Relaxed point defects in AgInS2 (I-42d)

Each is one defect in a periodic cell, named by the atoms that it adds and removes. Nearby atoms may have rearranged, and its site needn't be the most stable one. Unless it was free, the lattice is the bulk crystal's, which may come from another functional.

Pd in place of one Ag atom (Ag11In12PdS24, charge +1, atomic moments summing to 1.6 μB), relaxed in r2SCAN:
48
Lattice="2.9487 -8.8462 -5.6642 2.9487 8.8462 -5.6642 8.8462 -2.9487 5.6642" pbc="T T T"
Pd 5.889 -0.009 -11.188
Ag 5.85 -2.887 -8.586
In 8.837 -0.001 -8.491
S 4.438 -4.447 -7.121
S 7.332 -1.398 -7.106
S 4.44 1.409 -7.119
In 5.948 -5.836 -5.721
Ag 2.961 -2.964 -5.665
Ag 8.828 -2.938 -5.717
In 5.873 0.004 -5.657
Ag 2.968 2.915 -5.668
In 11.805 -0.001 -5.623
In 5.893 5.908 -5.628
S 4.513 -7.376 -4.358
S 13.175 -4.406 -4.373
S 10.37 -1.486 -4.268
S 7.31 1.477 -4.276
S 7.31 -4.4 -4.246
S 4.463 -1.465 -4.228
S 4.475 4.425 -4.25
Ag 2.991 -5.933 -2.901
In 5.9 2.939 -2.856
Ag 8.836 -5.882 -2.838
In 5.894 -2.933 -2.825
In 11.786 -2.935 -2.844
Ag 2.899 -0.068 -2.782
Ag 8.823 -0.012 -2.842
In 11.752 2.97 -2.815
S 7.396 -7.456 -1.424
S 10.342 -4.363 -1.435
S 4.378 -4.341 -1.439
S 7.369 -1.54 -1.406
S 4.42 1.536 -1.442
S 10.323 1.506 -1.424
S 7.368 4.341 -1.427
S 10.436 -10.337 -1.297
S 1.36 -1.453 -1.295
Ag 5.902 -5.879 -0.029
In 8.86 -2.954 -0.019
Ag 5.88 0.011 -0.008
In 8.794 2.865 -0.039
S 10.253 -7.339 1.444
S 7.427 -4.401 1.41
S 4.374 -1.475 1.445
S 10.278 -1.503 1.415
S 7.432 1.431 1.458
In 8.891 -0.033 2.84
Ag 5.928 -2.905 2.895

Pd in place of one Ag atom (Ag11In12PdS24, charge +2, atomic moments summing to 0.8 μB), loosely relaxed in r2SCAN:
48
Lattice="2.9487 -8.8462 -5.6642 2.9487 8.8462 -5.6642 8.8462 -2.9487 5.6642" pbc="T T T"
Pd 5.874 -0.022 -11.276
Ag 5.831 -2.888 -8.624
In 8.815 0.003 -8.508
S 4.437 -4.421 -7.133
S 7.306 -1.401 -7.128
S 4.438 1.416 -7.126
In 5.934 -5.83 -5.724
Ag 2.958 -2.972 -5.667
Ag 8.811 -2.937 -5.747
In 5.866 0.004 -5.655
Ag 2.959 2.882 -5.664
In 11.756 0.041 -5.612
In 5.93 5.867 -5.591
S 4.464 -7.395 -4.406
S 13.199 -4.381 -4.413
S 7.308 -4.391 -4.261
S 10.339 -1.484 -4.277
S 7.313 1.469 -4.27
S 4.448 -1.467 -4.217
S 4.465 4.405 -4.24
Ag 2.98 -5.94 -2.924
Ag 8.829 -5.871 -2.853
In 11.781 -2.923 -2.862
In 5.891 -2.937 -2.817
Ag 2.877 -0.093 -2.779
Ag 8.804 -0.029 -2.835
In 5.895 2.918 -2.842
In 11.757 2.968 -2.772
Ag 8.876 5.944 -2.737
S 7.368 -7.426 -1.444
S 4.383 -4.371 -1.44
S 10.351 -4.368 -1.446
S 7.364 -1.549 -1.383
S 4.402 1.52 -1.434
S 10.32 1.479 -1.411
S 7.362 4.337 -1.423
S 10.412 -10.316 -1.26
S 1.394 -1.468 -1.248
Ag 5.913 -5.868 0
In 8.866 -2.972 -0.006
Ag 5.862 0.005 -0.018
In 8.791 2.856 -0.035
S 10.248 -7.326 1.448
S 10.275 -1.512 1.446
S 7.434 -4.396 1.452
S 4.392 -1.479 1.467
S 7.413 1.428 1.457
In 8.876 -0.026 2.855

Pd in place of one Ag atom (Ag23In24PdS48, charge -1), relaxed in r2SCAN:
96
Lattice="-8.8462 -8.8462 -5.6642 8.8462 -8.8462 -5.6642 5.8974 -5.8974 11.3283" pbc="T T T"
S 1.447 -16.199 -9.918
Ag -0.039 -14.69 -8.487
S -4.445 -13.173 -7.059
S 1.478 -13.179 -7.086
S 1.479 -19.113 -7.04
In -0.004 -17.68 -5.678
Ag 2.967 -14.743 -5.694
In -0.006 -11.778 -5.678
In -5.945 -11.728 -5.657
In 5.932 -11.746 -5.642
Pd -8.315 -9.289 -5.265
S 1.401 -16.199 -4.258
S -1.409 -13.26 -4.262
S 4.493 -13.258 -4.263
S 1.397 -10.304 -4.256
S 7.38 -10.218 -4.342
S -1.414 -7.352 -4.252
S 4.485 -19.164 -4.241
S -4.466 -10.321 -4.245
S 4.486 -7.345 -4.246
Ag 8.851 -11.709 -2.905
In -5.996 -8.88 -2.922
In 5.918 -8.863 -2.881
Ag 2.947 -17.675 -2.841
In -0.004 -14.73 -2.84
In 5.905 -14.718 -2.844
Ag -2.942 -11.795 -2.828
Ag 2.95 -11.785 -2.849
In -0.009 -8.828 -2.839
Ag -2.975 -5.89 -2.813
Ag 2.953 -5.87 -2.835
S 7.405 -13.31 -1.452
S -4.474 -7.478 -1.468
S -1.481 -16.13 -1.422
S 4.431 -16.129 -1.425
S 1.469 -13.322 -1.421
S -1.478 -10.233 -1.418
S 4.423 -10.246 -1.428
S 1.472 -7.427 -1.425
S 7.361 -7.438 -1.425
S -1.483 -4.333 -1.425
S 4.536 -22.092 -1.287
Ag -0.001 -17.685 -0.015
Ag 5.895 -17.691 -0.007
In 2.95 -14.732 -0.011
In 8.853 -14.724 -0.007
Ag -0.007 -11.777 -0.004
Ag 5.907 -11.795 -0.023
Ag 11.793 -11.81 0.025
In -2.994 -8.836 -0.024
In 2.951 -8.842 -0.018
Ag -0.017 -5.883 -0.017
Ag 5.885 -5.888 -0.02
S 4.324 -19.142 1.4
S 1.535 -16.197 1.4
S 7.44 -16.205 1.4
S 10.263 -13.291 1.447
S -1.578 -13.227 1.397
S 4.346 -13.247 1.407
S 1.538 -10.302 1.411
S 7.44 -10.315 1.411
S -1.567 -7.365 1.39
S 4.354 -7.37 1.408
S 1.537 -4.424 1.406
In 2.916 -17.691 2.829
In 8.862 -17.669 2.827
Ag -0.011 -14.685 2.782
Ag 5.889 -14.735 2.814
In 2.929 -11.784 2.835
In 8.852 -11.786 2.824
Ag -0.016 -8.823 2.817
Ag 5.897 -8.84 2.829
In 2.944 -5.889 2.816
Ag 11.885 -14.67 2.934
In -2.997 -11.808 2.879
S 4.411 -16.276 4.232
S 10.332 -16.267 4.237
S 1.458 -13.187 4.249
S 7.37 -13.2 4.234
S -1.475 -10.371 4.227
S 4.417 -10.382 4.241
S 10.325 -10.386 4.239
S 1.474 -7.297 4.24
S 4.416 -4.487 4.241
In 11.816 -11.825 5.628
Ag 2.944 -14.727 5.654
Ag 8.86 -14.735 5.661
In -0.052 -11.805 5.682
In 5.901 -11.79 5.652
Ag 2.941 -8.844 5.669
In 5.88 -5.891 5.672
S 1.393 -10.316 7.071
S 7.3 -10.316 7.058
S 4.469 -7.358 7.079
In 5.908 -8.824 8.499
S 7.395 -7.397 9.86

Pd in place of one Ag atom (Ag23In24PdS48, atomic moments summing to 0.8 μB), relaxed in r2SCAN:
96
Lattice="-8.8462 -8.8462 -5.6642 8.8462 -8.8462 -5.6642 5.8974 -5.8974 11.3283" pbc="T T T"
S 1.526 -16.261 -10.059
Ag 0.049 -14.782 -8.578
S 1.46 -19.092 -7.126
S -4.409 -13.214 -7.081
S 1.469 -13.21 -7.122
Ag 2.936 -14.742 -5.677
In 0.002 -11.809 -5.68
In 5.875 -11.82 -5.686
In -5.864 -11.824 -5.636
S 7.323 -10.259 -4.408
S 1.391 -16.219 -4.263
S -1.408 -13.275 -4.259
S 1.403 -10.331 -4.26
S -1.4 -7.373 -4.255
S 4.47 -7.356 -4.26
S 4.484 -19.192 -4.237
S 4.483 -13.277 -4.243
S -4.464 -10.326 -4.246
Ag 8.794 -11.729 -2.931
In -5.92 -8.838 -2.896
In 5.921 -8.84 -2.902
Ag 2.953 -17.679 -2.849
In -0.01 -14.748 -2.834
In 5.9 -14.742 -2.82
Ag -2.939 -11.806 -2.822
Ag 2.941 -11.797 -2.828
In -0.002 -8.856 -2.838
Ag -2.957 -5.909 -2.843
Ag 2.939 -5.893 -2.828
S 4.453 -10.244 -1.46
S 7.394 -7.441 -1.469
S -1.488 -16.143 -1.41
S 4.412 -16.141 -1.406
S 1.456 -13.336 -1.413
S 7.4 -13.314 -1.445
S -1.471 -10.255 -1.406
S 1.473 -7.45 -1.42
S -4.452 -7.447 -1.439
S -1.478 -4.387 -1.41
S 4.46 -22.043 -1.289
In 2.921 -20.594 0.014
Ag -0.013 -17.675 0.014
Ag 5.898 -17.673 0.005
In -2.951 -14.738 0.023
In 2.931 -14.736 0.009
In 8.873 -14.714 -0.005
Ag -0.015 -11.805 0.026
Ag 5.9 -11.795 -0.024
Ag 11.773 -11.777 -0.021
In -2.976 -8.86 -0.008
In 2.973 -8.852 -0.024
In 8.842 -8.85 -0.03
Ag 0.012 -5.912 0.015
Ag 5.923 -5.924 -0.02
S 4.351 -19.142 1.426
S 1.527 -16.204 1.444
S 7.446 -16.183 1.399
S 4.358 -13.261 1.401
S 10.275 -13.259 1.444
S 1.559 -10.315 1.4
S 7.438 -10.318 1.398
S -1.566 -7.377 1.408
S 4.362 -7.372 1.406
S 1.554 -4.434 1.437
S -1.545 -13.282 1.462
In 2.953 -17.676 2.847
In 8.841 -17.674 2.81
Ag 5.899 -14.726 2.828
In 2.961 -11.788 2.824
In 8.844 -11.779 2.827
Ag 0.02 -8.828 2.811
Ag 5.9 -8.847 2.828
In 2.96 -5.911 2.844
Ag -0.053 -14.801 2.911
Ag 11.834 -14.692 2.919
In -2.952 -11.803 2.876
S 10.307 -16.288 4.237
S 1.479 -13.189 4.223
S 7.367 -13.177 4.25
S -1.466 -10.35 4.236
S 10.309 -10.353 4.243
S 4.433 -16.273 4.252
S 4.422 -10.379 4.255
S 1.486 -7.31 4.262
S 4.423 -4.493 4.26
Pd -2.951 -14.732 5.607
In 0.019 -11.762 5.634
Ag 2.945 -14.731 5.652
Ag 8.834 -14.741 5.653
In 5.901 -11.771 5.68
Ag 2.977 -8.824 5.692
S 1.412 -10.311 7.078
S 7.298 -10.29 7.111
S 4.498 -7.346 7.131
In 5.897 -8.827 8.556
S 7.33 -7.432 10.052

Au in place of one Ag atom (Ag23AuIn24S48), relaxed in r2SCAN:
96
Lattice="-8.8462 -8.8462 -5.6642 8.8462 -8.8462 -5.6642 5.8974 -5.8974 11.3283" pbc="T T T"
S 1.512 -16.217 -9.894
Ag -0.032 -14.7 -8.485
S 1.48 -19.102 -7.06
S -4.416 -13.199 -7.087
S 1.482 -13.194 -7.084
In 0 -17.685 -5.661
Ag -2.948 -14.739 -5.662
Ag 2.949 -14.739 -5.664
In -5.881 -11.795 -5.662
In 0.003 -11.787 -5.671
In 5.886 -11.796 -5.688
S -1.404 -13.26 -4.252
S -1.406 -7.361 -4.251
S 4.484 -7.356 -4.259
S 4.487 -19.162 -4.242
S 1.402 -16.207 -4.245
S 4.495 -13.262 -4.249
S -4.486 -10.312 -4.245
S 1.404 -10.312 -4.25
S 7.28 -10.333 -4.233
Ag 2.947 -17.683 -2.83
In -0.003 -14.734 -2.828
In 5.907 -14.731 -2.826
Ag -2.945 -11.794 -2.828
Ag 2.949 -11.787 -2.835
Ag 8.87 -11.787 -2.83
In -5.903 -8.855 -2.825
In -0.001 -8.836 -2.834
In 5.885 -8.814 -2.834
Ag -2.957 -5.89 -2.838
Ag 2.944 -5.885 -2.839
S -1.476 -16.144 -1.414
S 4.426 -16.138 -1.419
S 1.472 -13.325 -1.415
S 7.387 -13.328 -1.413
S -1.475 -10.242 -1.417
S 4.425 -10.242 -1.421
S -4.426 -7.437 -1.417
S 1.477 -7.431 -1.419
S 7.375 -7.433 -1.416
S -1.471 -4.353 -1.418
S 4.51 -22.086 -1.314
In 2.974 -20.654 -0.025
Ag 0.004 -17.69 -0.004
Ag 5.904 -17.682 -0.008
In 2.952 -14.732 -0.004
In 8.861 -14.733 0.008
Ag -0.004 -11.784 0.002
Ag 5.901 -11.789 -0.006
Ag 11.795 -11.804 0.018
In -2.952 -8.843 0.005
In 2.946 -8.84 -0.001
Ag 0.001 -5.895 -0.001
Au 0.289 -0.349 0.351
S 4.349 -19.145 1.403
S 1.539 -16.204 1.41
S 7.44 -16.205 1.409
S 4.354 -13.256 1.416
S 10.263 -13.279 1.444
S -1.563 -13.249 1.408
S 1.54 -10.311 1.419
S 7.441 -10.316 1.415
S -1.545 -7.363 1.416
S 4.354 -7.368 1.416
S 1.549 -4.419 1.408
In 2.947 -17.681 2.822
In 8.845 -17.682 2.819
Ag -0.002 -14.705 2.799
Ag 5.898 -14.735 2.827
In 2.948 -11.783 2.833
In 8.852 -11.786 2.832
Ag -0.003 -8.837 2.835
Ag 5.898 -8.842 2.832
In 2.947 -5.896 2.833
Ag 11.854 -14.678 2.912
In -2.986 -11.811 2.859
S 4.423 -16.279 4.242
S 10.324 -16.279 4.228
S 1.472 -13.201 4.247
S 7.373 -13.194 4.246
S -1.479 -10.384 4.237
S 10.327 -10.387 4.249
S 4.418 -4.487 4.247
S 4.419 -10.377 4.253
S 1.478 -7.301 4.252
In -0.024 -11.803 5.645
Ag 2.953 -14.737 5.661
Ag 8.848 -14.745 5.655
In 5.9 -11.785 5.661
Ag 2.942 -8.846 5.68
In 5.89 -5.896 5.666
S 1.383 -10.333 7.073
S 7.297 -10.303 7.081
S 4.473 -7.352 7.092
In 5.882 -8.831 8.493
S 7.398 -7.43 9.893

Au in place of one Ag atom (Ag23AuIn24S48, charge +1, atomic moments summing to 0.8 μB), loosely relaxed in r2SCAN:
96
Lattice="-8.8462 -8.8462 -5.6642 8.8462 -8.8462 -5.6642 5.8974 -5.8974 11.3283" pbc="T T T"
S 1.533 -16.217 -9.901
Ag -0.021 -14.725 -8.502
S 1.476 -19.11 -7.064
S -4.421 -13.202 -7.087
S 1.478 -13.207 -7.093
In 0.002 -17.691 -5.657
Ag -2.948 -14.741 -5.666
Ag 2.947 -14.736 -5.663
In -5.88 -11.797 -5.656
In 0.001 -11.793 -5.673
In 5.883 -11.804 -5.693
S -1.41 -13.264 -4.253
S 1.408 -10.319 -4.254
S -1.41 -7.365 -4.251
S 4.485 -7.36 -4.256
S 4.486 -19.169 -4.24
S 1.408 -16.211 -4.246
S 4.491 -13.26 -4.248
S -4.482 -10.311 -4.247
S 7.293 -10.335 -4.249
Ag 2.946 -17.69 -2.832
In -0.003 -14.738 -2.83
In 5.903 -14.736 -2.828
Ag -2.945 -11.795 -2.83
Ag 2.948 -11.789 -2.833
Ag 8.861 -11.795 -2.831
In -5.894 -8.862 -2.814
In -0.001 -8.842 -2.837
In 5.893 -8.819 -2.838
Ag -2.955 -5.897 -2.837
Ag 2.945 -5.89 -2.84
S -1.475 -16.151 -1.414
S 4.421 -16.147 -1.419
S 1.471 -13.324 -1.416
S 7.382 -13.326 -1.413
S -1.474 -10.252 -1.416
S 4.434 -10.251 -1.428
S -4.426 -7.434 -1.412
S 1.477 -7.433 -1.422
S 7.379 -7.432 -1.418
S -1.47 -4.361 -1.419
S 4.503 -22.097 -1.318
In 2.971 -20.655 -0.025
Ag 5.899 -17.684 -0.007
In 2.948 -14.736 -0.003
In 8.859 -14.737 0.007
Ag -0.002 -11.789 0.004
Ag 5.898 -11.794 -0.003
Ag 11.795 -11.806 0.018
In -2.949 -8.847 0.007
In 2.951 -8.844 -0.007
Ag 0.003 -5.9 -0.002
Au 0.271 -0.298 0.336
S 4.354 -19.153 1.407
S 1.531 -16.21 1.415
S 7.434 -16.208 1.409
S -1.554 -13.257 1.412
S 4.356 -13.263 1.416
S 10.266 -13.282 1.442
S 1.54 -10.313 1.415
S 7.435 -10.32 1.416
S -1.539 -7.365 1.418
S 4.36 -7.371 1.413
S 1.543 -4.42 1.409
In 2.948 -17.684 2.826
In 8.843 -17.683 2.82
Ag -0.011 -14.73 2.807
Ag 5.898 -14.737 2.83
In 2.949 -11.788 2.832
In 8.85 -11.792 2.833
Ag -0.001 -8.841 2.832
Ag 5.899 -8.844 2.833
In 2.949 -5.899 2.833
Ag 11.845 -14.689 2.906
In -2.982 -11.818 2.859
S 4.421 -16.276 4.245
S 10.321 -16.277 4.233
S 1.466 -13.21 4.241
S -1.482 -10.378 4.237
S 10.325 -10.386 4.249
S 1.477 -7.308 4.25
S 4.419 -4.483 4.246
S 7.372 -13.2 4.25
S 4.419 -10.377 4.251
In -0.01 -11.789 5.636
Ag 2.95 -14.735 5.659
Ag 8.849 -14.745 5.66
In 5.899 -11.786 5.663
Ag 2.944 -8.847 5.675
Ag 8.849 -8.848 5.659
In 5.892 -5.897 5.662
S 1.393 -10.333 7.075
S 7.301 -10.303 7.085
S 4.469 -7.352 7.09
In 5.877 -8.833 8.49
S 7.38 -7.424 9.913

Fe in place of one Ag atom (Ag11FeIn12S24, charge +3, atomic moments summing to 3.8 μB), relaxed in r2SCAN:
48
Lattice="2.9487 -8.8462 -5.6642 2.9487 8.8462 -5.6642 8.8462 -2.9487 5.6642" pbc="T T T"
Ag 5.863 -2.894 -8.531
In 8.818 -0.086 -8.449
S 4.414 -4.457 -7.103
S 4.466 1.443 -7.077
S 7.331 -1.44 -7.025
In 5.881 -5.892 -5.729
Ag 2.966 2.936 -5.67
Ag 8.783 -3.011 -5.625
In 5.874 0.005 -5.609
In 11.772 0.007 -5.611
In 5.911 5.895 -5.595
S 4.381 -7.525 -4.372
S 13.327 -4.269 -4.385
S 10.357 -1.499 -4.257
S 7.241 -4.476 -4.215
S 4.432 -1.461 -4.217
S 7.322 1.502 -4.242
S 4.461 4.437 -4.232
Ag 2.954 -5.923 -2.905
Ag 8.827 -5.912 -2.857
Ag 8.828 0 -2.864
In 5.868 -2.93 -2.825
In 11.824 -2.879 -2.809
Ag 2.91 -0.014 -2.765
In 5.896 2.969 -2.814
Ag 8.886 5.885 -2.798
S 10.35 -4.371 -1.494
S 7.374 -7.461 -1.447
S 4.361 -4.349 -1.436
S 7.377 -1.519 -1.437
S 4.442 1.524 -1.394
S 10.344 1.516 -1.433
S 7.38 4.383 -1.383
S 10.463 -10.34 -1.294
S 1.331 -1.435 -1.285
Ag 5.867 -5.905 -0.06
In 8.874 -2.954 -0.063
Ag 11.788 -5.87 -0.03
Ag 5.934 -0.004 0.014
In 8.869 2.927 -0.046
S 10.266 -7.333 1.412
S 7.414 -4.399 1.357
S 4.4 -1.466 1.444
S 10.297 -1.519 1.388
S 7.484 1.487 1.442
In 8.784 -5.877 2.787
In 8.932 -0.019 2.782
Fe 8.844 -2.942 5.645

Fe in place of one Ag atom (Ag11FeIn12S24, charge -1, atomic moments summing to 2.2 μB), relaxed in r2SCAN:
48
Lattice="2.9487 -8.8462 -5.6642 2.9487 8.8462 -5.6642 8.8462 -2.9487 5.6642" pbc="T T T"
Fe 5.9 -0.002 -11.319
Ag 5.854 -2.89 -8.535
In 8.802 -0.011 -8.499
S 4.42 -4.486 -7.133
S 4.438 1.424 -7.078
S 7.347 -1.421 -7.046
In 5.83 -5.931 -5.683
Ag 2.964 -2.971 -5.672
Ag 2.958 2.976 -5.673
Ag 8.829 -2.974 -5.636
In 5.874 0.003 -5.639
S 4.361 -7.521 -4.372
S 13.327 -4.274 -4.378
S 7.248 -4.466 -4.249
S 4.449 -1.463 -4.218
S 10.385 -1.482 -4.241
S 7.298 1.489 -4.247
S 4.48 4.448 -4.237
Ag 2.989 -5.935 -2.895
Ag 8.824 -5.908 -2.839
In 5.88 -2.952 -2.831
In 11.834 -2.949 -2.848
Ag 2.886 -0.032 -2.768
Ag 8.846 0.009 -2.836
In 5.889 2.966 -2.823
S 7.378 -7.477 -1.425
S 10.344 -4.372 -1.45
S 4.38 -4.35 -1.43
S 7.362 -1.537 -1.423
S 4.418 1.539 -1.416
S 10.333 1.557 -1.438
S 7.377 4.372 -1.413
S 10.483 -10.391 -1.294
S 1.325 -1.418 -1.284
In 8.883 -8.898 -0.015
Ag 5.901 -5.9 -0.03
In 8.864 -2.957 -0.04
In 2.922 -2.905 -0.002
Ag 5.904 0.021 0.022
In 8.893 2.979 -0.002
S 10.257 -7.368 1.417
S 7.43 -4.403 1.385
S 4.37 -1.479 1.442
S 10.28 -1.49 1.381
S 7.472 1.498 1.422
In 8.859 -5.856 2.821
In 8.836 -0.053 2.816
Ag 5.946 -2.911 2.877

Fe in place of one Ag atom (Ag11FeIn12S24, atomic moments summing to 2.9 μB), relaxed in r2SCAN:
48
Lattice="2.9487 -8.8462 -5.6642 2.9487 8.8462 -5.6642 8.8462 -2.9487 5.6642" pbc="T T T"
Ag 5.857 -2.877 -8.536
In 8.801 -0.009 -8.502
S 4.424 -4.482 -7.124
S 4.44 1.42 -7.084
S 7.353 -1.416 -7.049
In 5.84 -5.929 -5.689
Ag 2.958 -2.962 -5.667
Ag 2.964 2.964 -5.665
Ag 8.82 -2.988 -5.628
In 5.879 0.003 -5.643
S 4.378 -7.509 -4.374
S 13.303 -4.28 -4.374
S 10.385 -1.481 -4.255
S 7.239 -4.47 -4.238
S 4.455 -1.462 -4.225
S 7.296 1.49 -4.249
S 4.48 4.443 -4.231
Ag 2.982 -5.933 -2.895
In 11.829 -2.934 -2.853
Ag 8.836 -5.904 -2.829
In 5.872 -2.95 -2.829
Ag 2.898 -0.029 -2.762
Ag 8.844 0.01 -2.834
In 5.893 2.961 -2.821
S 10.347 -4.357 -1.456
S 7.375 -7.474 -1.432
S 4.365 -4.339 -1.43
S 7.365 -1.545 -1.426
S 4.424 1.535 -1.409
S 10.335 1.552 -1.433
S 7.378 4.359 -1.402
S 10.462 -10.357 -1.318
S 1.332 -1.432 -1.292
In 8.873 -8.883 -0.017
Ag 5.893 -5.895 -0.035
In 8.861 -2.958 -0.038
In 2.916 -2.907 0.009
Fe 0.008 0.001 -0.014
Ag 5.911 0.007 0.032
In 8.895 2.969 -0.001
S 10.249 -7.366 1.412
S 7.436 -4.415 1.382
S 4.363 -1.481 1.445
S 10.276 -1.495 1.388
S 7.481 1.489 1.426
In 8.856 -5.863 2.824
In 8.859 -0.042 2.817
Ag 5.94 -2.933 2.878

Fe in place of one Ag atom (Ag11FeIn12S24, charge +2, atomic moments summing to 4.5 μB), relaxed in r2SCAN:
48
Lattice="2.9487 -8.8462 -5.6642 2.9487 8.8462 -5.6642 8.8462 -2.9487 5.6642" pbc="T T T"
Ag 5.856 -2.885 -8.537
In 8.818 -0.085 -8.446
S 4.41 -4.458 -7.116
S 4.463 1.432 -7.082
S 7.318 -1.431 -7.033
In 5.883 -5.882 -5.735
Ag 8.788 -3.002 -5.625
In 5.868 0.01 -5.606
In 11.758 0.011 -5.619
Ag 2.976 2.928 -5.646
In 5.92 5.89 -5.596
S 4.384 -7.53 -4.387
S 13.318 -4.264 -4.396
S 10.36 -1.496 -4.266
S 7.229 -4.477 -4.224
S 4.436 -1.461 -4.211
S 7.309 1.498 -4.249
S 4.469 4.44 -4.223
Ag 2.97 -5.935 -2.901
In 11.729 2.957 -2.881
Ag 8.832 -5.899 -2.84
In 5.875 -2.931 -2.827
In 11.81 -2.873 -2.815
Ag 2.911 -0.021 -2.752
Ag 8.83 0.004 -2.847
In 5.903 2.954 -2.823
Ag 8.892 5.895 -2.784
S 10.363 -4.363 -1.486
S 7.368 -7.466 -1.449
S 4.357 -4.34 -1.447
S 7.373 -1.537 -1.429
S 4.433 1.53 -1.4
S 10.355 1.515 -1.426
S 7.377 4.371 -1.391
S 10.467 -10.333 -1.297
S 1.327 -1.446 -1.282
In 8.871 -2.959 -0.07
In 8.868 2.921 -0.058
Ag 5.878 -5.888 -0.042
Ag 11.798 -5.877 -0.011
Ag 5.938 0.011 0.019
S 10.258 -7.344 1.411
S 7.426 -4.396 1.367
S 4.392 -1.464 1.445
S 10.289 -1.53 1.393
S 7.491 1.494 1.436
In 8.929 -0.015 2.768
Fe 8.844 -2.941 5.637

Fe in place of one Ag atom (Ag23FeIn24S48, charge +1, atomic moments summing to 3.7 μB), relaxed in r2SCAN:
96
Lattice="-8.8462 -8.8462 -5.6642 8.8462 -8.8462 -5.6642 5.8974 -5.8974 11.3283" pbc="T T T"
S 1.469 -16.332 -10.032
Ag 0.043 -14.768 -8.55
S 1.446 -19.118 -7.069
S -4.463 -13.161 -7.087
S 1.48 -13.215 -7.109
Ag -2.963 -14.72 -5.686
Ag 2.967 -14.71 -5.651
In 0.008 -11.811 -5.675
In 5.915 -11.792 -5.711
Ag 2.943 -8.856 -5.67
In 0.005 -17.683 -5.633
S 7.379 -10.201 -4.373
S -1.401 -13.278 -4.259
S -4.485 -10.303 -4.25
S 1.411 -10.335 -4.257
S 4.487 -19.202 -4.229
S 1.432 -16.209 -4.245
S 4.539 -13.23 -4.248
S -1.393 -7.369 -4.241
S 4.49 -7.381 -4.248
Ag 8.805 -11.752 -2.882
Ag 2.963 -17.689 -2.828
In 0.012 -14.739 -2.833
In 5.909 -14.742 -2.822
Ag -2.936 -11.8 -2.843
Ag 2.961 -11.791 -2.838
In -5.921 -8.889 -2.816
In 0.006 -8.86 -2.837
In 5.926 -8.798 -2.818
Ag -2.957 -5.918 -2.833
Ag 2.945 -5.896 -2.834
S -1.454 -16.165 -1.424
S 4.422 -16.135 -1.409
S 1.485 -13.328 -1.421
S 7.394 -13.317 -1.431
S -1.479 -10.257 -1.415
S 4.473 -10.253 -1.448
S -4.464 -7.451 -1.428
S 1.488 -7.454 -1.427
S 7.405 -7.412 -1.412
S -1.46 -4.37 -1.43
S 4.559 -22.115 -1.3
In 2.967 -20.652 0.035
Ag 0.036 -17.704 -0.014
Ag 5.895 -17.678 0.003
In 2.94 -14.735 0.013
In 8.868 -14.725 -0.002
Ag 0.009 -11.793 -0.003
Ag 5.906 -11.803 0.002
Ag 11.787 -11.814 0.007
In -2.969 -8.862 -0.007
In 2.976 -8.853 -0.02
Ag 0.009 -5.922 -0.004
In 2.936 -2.937 0.039
S 4.365 -19.161 1.429
S 1.527 -16.21 1.438
S 7.444 -16.197 1.403
S -1.519 -13.308 1.406
S 4.364 -13.27 1.418
S 1.565 -10.32 1.402
S 7.445 -10.324 1.426
S -1.564 -7.378 1.401
S 4.365 -7.365 1.4
S 1.523 -4.422 1.42
S 10.273 -13.278 1.454
In 2.952 -17.676 2.841
In 8.837 -17.683 2.813
Ag 5.91 -14.736 2.839
In -2.899 -11.813 2.802
In 2.962 -11.792 2.829
In 8.848 -11.799 2.844
Ag 0.011 -8.837 2.802
Ag 5.891 -8.843 2.829
In 2.95 -5.905 2.825
Ag -0.036 -14.791 2.893
Ag 11.838 -14.713 2.885
S 4.436 -16.285 4.249
S 10.323 -16.28 4.232
S 1.476 -13.216 4.236
S -1.481 -10.376 4.235
S 10.369 -10.421 4.249
S 1.474 -7.305 4.245
S 4.423 -4.488 4.234
S 7.374 -13.188 4.269
S 4.42 -10.38 4.26
In -0.009 -11.803 5.617
In 5.903 -5.906 5.628
Fe -2.948 -14.741 5.658
Ag 2.97 -14.735 5.66
In 5.9 -11.776 5.679
Ag 2.92 -8.864 5.674
S 1.371 -10.366 7.085
S 7.314 -10.283 7.097
S 4.468 -7.348 7.065
In 5.857 -8.83 8.468
S 7.237 -7.372 10.033

W in place of one Ag atom (Ag11In12S24W, charge +3, atomic moments summing to 1.7 μB), loosely relaxed in r2SCAN:
48
Lattice="2.9487 -8.8462 -5.6642 2.9487 8.8462 -5.6642 8.8462 -2.9487 5.6642" pbc="T T T"
Ag 5.882 -2.887 -8.538
In 8.841 -0.141 -8.398
S 4.391 -4.416 -7.128
S 4.486 1.438 -7.076
S 7.303 -1.443 -7.014
In 5.908 -5.813 -5.786
Ag 2.947 -2.901 -5.654
Ag 8.758 -3.02 -5.603
In 5.867 0.011 -5.579
In 11.723 0.023 -5.587
Ag 2.994 2.915 -5.636
In 5.984 5.843 -5.552
S 4.375 -7.56 -4.408
S 13.331 -4.235 -4.414
S 10.345 -1.513 -4.269
S 7.216 -4.488 -4.196
S 4.416 -1.449 -4.189
S 7.323 1.502 -4.244
S 4.468 4.443 -4.223
Ag 2.956 -5.93 -2.891
In 11.694 2.92 -2.929
Ag 8.843 -5.888 -2.833
In 5.868 -2.915 -2.822
In 11.777 -2.827 -2.758
Ag 8.831 -0.002 -2.837
In 5.903 2.947 -2.828
Ag 8.878 5.868 -2.798
Ag 2.91 -0.005 -2.737
S 7.382 -7.472 -1.462
S 4.357 -4.356 -1.462
S 10.356 -4.364 -1.477
S 7.362 -1.525 -1.422
S 4.422 1.538 -1.398
S 10.372 1.499 -1.421
S 7.36 4.385 -1.391
S 10.509 -10.35 -1.305
S 1.311 -1.447 -1.274
Ag 5.879 -5.902 -0.074
In 8.849 -2.96 -0.072
In 8.834 2.89 -0.117
Ag 5.942 0.037 0.008
S 10.269 -7.357 1.4
S 7.406 -4.404 1.358
S 4.419 -1.454 1.448
S 10.299 -1.545 1.381
S 7.484 1.51 1.431
In 8.984 0.027 2.701
W 8.853 -2.946 5.635
